Relaxed surfaces of MgCuGa2 (Cmcm)

Miller indices refer to the conventional cell with roughly a = 4.0 Å, b = 9.3 Å, c = 7.1 Å. A slab's termination, or an adsorbate's site, needn't be the most stable one. Unless it was free, the lattice is the bulk crystal's, which may come from another functional.

A (010) slab (4 Cu, 8 Ga and 4 Mg atoms), relaxed in RPBE:
16
Lattice="4.1149 0 0 0 7.0368 0 0 0 22.4884" pbc="T T F"
Mg 0 5.278 7.355
Ga 2.057 0.367 7.717
Ga 2.057 3.151 7.717
Cu 0 1.759 8.469
Cu 2.057 5.278 9.286
Ga 0 3.877 9.958
Ga 0 6.679 9.958
Mg 2.057 1.759 10.5
Mg 2.057 5.278 11.988
Ga 0 0.358 12.531
Ga 0 3.16 12.531
Cu 2.057 1.759 13.202
Cu 0 5.278 14.019
Ga 2.057 3.886 14.772
Ga 2.057 6.67 14.772
Mg 0 1.759 15.133

A (010) slab with C added as an adsorbate (1 C, 8 Cu, 16 Ga and 8 Mg atoms), relaxed in RPBE with the first 16 atoms held:
33
Lattice="4.1149 7.0368 0 -4.1149 7.0368 0 0 0 22.4884" pbc="T T F"
Mg 0 5.278 6.105
Mg 0 12.314 6.105
Ga -2.057 7.404 6.467
Ga 2.057 7.404 6.467
Ga -2.057 10.188 6.467
Ga 2.057 10.188 6.467
Cu 0 1.759 7.219
Cu 0 8.796 7.219
Cu -2.057 5.278 8.036
Cu 2.057 5.278 8.036
Ga 0 3.877 8.708
Ga 0 6.679 8.708
Ga 0 10.913 8.708
Ga 0 13.715 8.708
Mg -2.057 8.796 9.25
Mg 2.057 8.796 9.25
Mg -2.057 5.233 10.75
Mg 2.057 5.322 10.751
Ga 0.033 0.337 11.295
Ga 0.03 3.182 11.295
Ga -0.033 7.374 11.295
Ga -0.03 10.219 11.295
Cu 2.057 8.794 11.856
Cu -2.057 8.801 11.966
Cu -0.001 5.277 12.843
Cu 0.001 12.314 12.843
Ga -2.057 3.777 13.512
Ga 2.057 6.778 13.513
Ga 2.057 3.933 13.595
Ga -2.057 6.629 13.586
Mg 0.137 1.763 14.026
Mg -0.137 8.8 14.026
C 2.057 8.796 14.045

A (010) slab with C added as an adsorbate (1 C, 8 Cu, 16 Ga and 8 Mg atoms), relaxed in RPBE with the first 16 atoms held:
33
Lattice="4.1149 7.0368 0 -4.1149 7.0368 0 0 0 22.4884" pbc="T T F"
Mg 0 5.278 6.105
Mg 0 12.314 6.105
Ga -2.057 7.404 6.467
Ga 2.057 7.404 6.467
Ga -2.057 10.188 6.467
Ga 2.057 10.188 6.467
Cu 0 1.759 7.219
Cu 0 8.796 7.219
Cu -2.057 5.278 8.036
Cu 2.057 5.278 8.036
Ga 0 3.877 8.708
Ga 0 6.679 8.708
Ga 0 10.913 8.708
Ga 0 13.715 8.708
Mg -2.057 8.796 9.25
Mg 2.057 8.796 9.25
Mg -2.071 5.378 10.74
Mg 2.071 5.378 10.74
Ga 0 0.398 11.26
Ga 0 3.222 11.252
Ga 0 10.3 11.278
Ga 0 7.488 11.409
Cu -2.091 8.828 11.925
Cu 2.091 8.828 11.925
Cu 0 5.222 12.772
Cu 0 12.432 12.895
Ga -2.034 3.895 13.398
Ga 2.034 3.895 13.398
C 0 7.047 13.58
Ga -2.029 6.692 13.849
Ga 2.029 6.692 13.849
Mg 0 1.674 13.896
Mg 0 9.158 13.939

A (010) slab with CO added as an adsorbate (1 C, 8 Cu, 16 Ga, 8 Mg and 1 O atoms), relaxed in RPBE with the first 16 atoms held:
34
Lattice="4.1149 7.0368 0 -4.1149 7.0368 0 0 0 22.4884" pbc="T T F"
Mg 0 5.278 6.105
Mg 0 12.314 6.105
Ga -2.057 7.404 6.467
Ga 2.057 7.404 6.467
Ga -2.057 10.188 6.467
Ga 2.057 10.188 6.467
Cu 0 1.759 7.219
Cu 0 8.796 7.219
Cu -2.057 5.278 8.036
Cu 2.057 5.278 8.036
Ga 0 3.877 8.708
Ga 0 6.679 8.708
Ga 0 10.913 8.708
Ga 0 13.715 8.708
Mg -2.057 8.796 9.25
Mg 2.057 8.796 9.25
Mg -2.052 5.286 10.728
Mg 2.055 5.285 10.728
Ga 0.001 0.398 11.242
Ga 0.002 3.151 11.284
Ga 0.002 7.397 11.292
Ga 0.002 10.227 11.301
Cu -2.049 8.809 11.974
Cu 2.054 8.809 11.977
Cu 0.001 5.236 12.763
Cu 0.001 12.399 12.75
Ga -2.102 3.911 13.482
Ga 2.106 3.909 13.482
Ga -2.007 6.67 13.481
Ga 2.011 6.669 13.48
Mg 0.003 1.696 13.864
Mg 0.001 8.807 13.907
C 0.157 2.57 15.918
O 0.219 3.027 16.972

A (010) slab with CO added as an adsorbate (1 C, 8 Cu, 16 Ga, 8 Mg and 1 O atoms), relaxed in RPBE with the first 16 atoms held:
34
Lattice="4.1149 7.0368 0 -4.1149 7.0368 0 0 0 22.4884" pbc="T T F"
Mg 0 5.278 6.105
Mg 0 12.314 6.105
Ga -2.057 7.404 6.467
Ga 2.057 7.404 6.467
Ga -2.057 10.188 6.467
Ga 2.057 10.188 6.467
Cu 0 1.759 7.219
Cu 0 8.796 7.219
Cu -2.057 5.278 8.036
Cu 2.057 5.278 8.036
Ga 0 3.877 8.708
Ga 0 6.679 8.708
Ga 0 10.913 8.708
Ga 0 13.715 8.708
Mg -2.057 8.796 9.25
Mg 2.057 8.796 9.25
Mg -2.07 5.208 10.7
Mg 2.058 5.338 10.705
Ga -0.006 3.136 11.27
Ga -0.006 7.401 11.3
Ga -0.003 10.164 11.268
Ga 0.009 0.346 11.353
Cu -2.053 8.784 11.954
Cu 2.063 8.788 11.99
Cu -0.023 5.281 12.721
Cu -0.032 12.247 12.774
Ga 1.99 3.87 13.345
Ga -2.103 6.61 13.356
Ga -2.04 3.89 13.517
Ga 2.047 6.631 13.517
Mg -0.04 1.812 14.043
Mg 0.07 8.827 13.975
C -2.257 8.122 15.007
O -1.223 8.396 15.627

A (130) slab with C added as an adsorbate (1 C, 8 Cu, 16 Ga and 8 Mg atoms), relaxed in RPBE with the first 16 atoms held:
33
Lattice="7.0368 0 0 0 7.7912 0 0 0 23.6322" pbc="T T F"
Cu 5.278 6.489 6.181
Mg 5.278 3.711 6.463
Ga 3.926 0.841 6.591
Ga 6.629 0.841 6.591
Ga 0.434 5.599 6.887
Ga 3.084 5.599 6.887
Mg 1.759 2.844 7.212
Cu 1.759 7.754 7.57
Cu 5.278 2.021 8.576
Mg 5.278 6.946 8.856
Ga 3.898 4.118 9.133
Ga 6.657 4.118 9.133
Ga 0.39 1.132 9.524
Ga 3.129 1.132 9.524
Mg 1.759 6.092 9.749
Cu 1.759 3.204 10.121
Cu 5.278 5.281 11.003
Mg 5.281 2.388 11.372
Ga 3.864 7.333 11.626
Ga 6.694 7.33 11.626
Ga 0.395 4.374 12.042
Ga 3.125 4.372 12.037
Mg 1.756 1.531 12.267
Cu 1.762 6.445 12.836
Cu 5.283 0.677 13.497
Mg 5.276 5.575 13.775
Ga 3.956 2.834 14.227
Ga 6.6 2.841 14.248
Ga 0.206 7.782 14.693
Ga 3.317 7.784 14.686
Cu 1.763 2.004 14.993
Mg 1.768 4.587 14.967
C 1.763 6.67 15.048

A (130) slab with C added as an adsorbate (1 C, 8 Cu, 16 Ga and 8 Mg atoms), relaxed in RPBE with the first 16 atoms held:
33
Lattice="7.0368 0 0 0 7.7912 0 0 0 23.6322" pbc="T T F"
Cu 5.278 6.489 6.181
Mg 5.278 3.711 6.463
Ga 3.926 0.841 6.591
Ga 6.629 0.841 6.591
Ga 0.434 5.599 6.887
Ga 3.084 5.599 6.887
Mg 1.759 2.844 7.212
Cu 1.759 7.754 7.57
Cu 5.278 2.021 8.576
Mg 5.278 6.946 8.856
Ga 3.898 4.118 9.133
Ga 6.657 4.118 9.133
Ga 0.39 1.132 9.524
Ga 3.129 1.132 9.524
Mg 1.759 6.092 9.749
Cu 1.759 3.204 10.121
Cu 5.286 5.29 11.025
Mg 5.15 2.462 11.453
Ga 6.51 7.509 11.63
Ga 3.831 7.345 11.667
Ga 0.385 4.245 11.957
Mg 1.826 1.564 12.303
Ga 3.175 4.583 12.252
Cu 1.524 6.507 12.514
Cu 4.952 0.822 13.725
Mg 5.621 5.505 13.853
Ga 6.765 2.521 14.327
C 3.54 4.975 14.385
Ga 0.274 7.612 14.538
Ga 3.189 6.995 14.593
Ga 3.982 3.025 14.716
Mg 1.442 4.573 14.792
Cu 2.115 1.449 14.965

A (130) slab with C added as an adsorbate (1 C, 8 Cu, 16 Ga and 8 Mg atoms), relaxed in RPBE with the first 16 atoms held:
33
Lattice="7.0368 0 0 0 7.7912 0 0 0 23.6322" pbc="T T F"
Cu 5.278 6.489 6.181
Mg 5.278 3.711 6.463
Ga 3.926 0.841 6.591
Ga 6.629 0.841 6.591
Ga 0.434 5.599 6.887
Ga 3.084 5.599 6.887
Mg 1.759 2.844 7.212
Cu 1.759 7.754 7.57
Cu 5.278 2.021 8.576
Mg 5.278 6.946 8.856
Ga 3.898 4.118 9.133
Ga 6.657 4.118 9.133
Ga 0.39 1.132 9.524
Ga 3.129 1.132 9.524
Mg 1.759 6.092 9.749
Cu 1.759 3.204 10.121
Cu 5.385 5.307 11.018
Mg 5.321 2.468 11.341
Ga 3.881 7.225 11.539
Ga 6.628 7.552 11.692
Ga 0.424 4.339 12.039
Ga 3.163 4.448 12.039
Mg 2.102 1.544 12.429
Cu 1.668 6.51 12.567
Cu 5.001 0.813 13.478
Mg 5.368 5.621 13.877
Ga 6.625 2.821 14.148
C 3.358 1.348 14.475
Ga 4.032 3.22 14.513
Ga 0.203 7.74 14.506
Mg 1.617 4.844 14.772
Ga 3.045 7.235 14.902
Cu 1.657 2.04 15.071

A (130) slab (8 Cu, 16 Ga and 8 Mg atoms), relaxed in RPBE with the first 16 atoms held:
32
Lattice="7.0368 0 0 0 7.7912 0 0 0 23.6322" pbc="T T F"
Cu 5.278 6.489 6.181
Mg 5.278 3.711 6.463
Ga 3.926 0.841 6.591
Ga 6.629 0.841 6.591
Ga 0.434 5.599 6.887
Ga 3.084 5.599 6.887
Mg 1.759 2.844 7.212
Cu 1.759 7.754 7.57
Cu 5.278 2.021 8.576
Mg 5.278 6.946 8.856
Ga 3.898 4.118 9.133
Ga 6.657 4.118 9.133
Ga 0.39 1.132 9.524
Ga 3.129 1.132 9.524
Mg 1.759 6.092 9.749
Cu 1.759 3.204 10.121
Cu 5.279 5.3 11.015
Mg 5.276 2.419 11.391
Ga 3.909 7.367 11.632
Ga 6.642 7.376 11.628
Ga 0.375 4.386 11.999
Ga 3.144 4.391 11.999
Mg 1.766 1.562 12.291
Cu 1.755 6.481 12.566
Cu 5.271 0.751 13.562
Mg 5.279 5.646 13.933
Ga 3.955 2.895 14.244
Ga 6.615 2.889 14.231
Ga 0.399 7.661 14.548
Ga 3.114 7.657 14.57
Mg 1.77 4.789 14.677
Cu 1.761 2.009 14.959

A (130) slab with CO added as an adsorbate (1 C, 8 Cu, 16 Ga, 8 Mg and 1 O atoms), relaxed in RPBE with the first 16 atoms held:
34
Lattice="7.0368 0 0 0 7.7912 0 0 0 23.6322" pbc="T T F"
Cu 5.278 6.489 6.181
Mg 5.278 3.711 6.463
Ga 3.926 0.841 6.591
Ga 6.629 0.841 6.591
Ga 0.434 5.599 6.887
Ga 3.084 5.599 6.887
Mg 1.759 2.844 7.212
Cu 1.759 7.754 7.57
Cu 5.278 2.021 8.576
Mg 5.278 6.946 8.856
Ga 3.898 4.118 9.133
Ga 6.657 4.118 9.133
Ga 0.39 1.132 9.524
Ga 3.129 1.132 9.524
Mg 1.759 6.092 9.749
Cu 1.759 3.204 10.121
Cu 5.278 5.32 11.01
Mg 5.278 2.42 11.386
Ga 3.899 7.386 11.619
Ga 6.658 7.386 11.619
Ga 0.372 4.388 11.978
Ga 3.147 4.388 11.979
Mg 1.761 1.611 12.392
Cu 1.76 6.481 12.542
Cu 5.279 0.742 13.543
Mg 5.278 5.624 13.924
Ga 3.935 2.866 14.208
Ga 6.622 2.866 14.207
Ga 0.402 7.633 14.518
Ga 3.119 7.633 14.518
Mg 1.76 4.771 14.628
Cu 1.76 2.005 15.231
C 1.755 2.11 17.097
O 1.757 2.177 18.25

A (130) slab with CO added as an adsorbate (1 C, 8 Cu, 16 Ga, 8 Mg and 1 O atoms), relaxed in RPBE with the first 16 atoms held:
34
Lattice="7.0368 0 0 0 7.7912 0 0 0 23.6322" pbc="T T F"
Cu 5.278 6.489 6.181
Mg 5.278 3.711 6.463
Ga 3.926 0.841 6.591
Ga 6.629 0.841 6.591
Ga 0.434 5.599 6.887
Ga 3.084 5.599 6.887
Mg 1.759 2.844 7.212
Cu 1.759 7.754 7.57
Cu 5.278 2.021 8.576
Mg 5.278 6.946 8.856
Ga 3.898 4.118 9.133
Ga 6.657 4.118 9.133
Ga 0.39 1.132 9.524
Ga 3.129 1.132 9.524
Mg 1.759 6.092 9.749
Cu 1.759 3.204 10.121
Cu 5.278 5.304 11.019
Mg 5.278 2.425 11.384
Ga 3.905 7.371 11.625
Ga 6.65 7.371 11.625
Ga 0.378 4.386 12.003
Ga 3.141 4.386 12.003
Mg 1.759 1.557 12.273
Cu 1.759 6.47 12.6
Cu 5.278 0.765 13.544
Mg 5.278 5.651 13.933
Ga 3.946 2.89 14.231
Ga 6.609 2.89 14.231
Ga 0.387 7.662 14.526
Ga 3.131 7.662 14.526
Mg 1.759 4.801 14.742
Cu 1.759 1.987 14.938
C 1.759 5.52 16.898
O 1.759 5.838 18
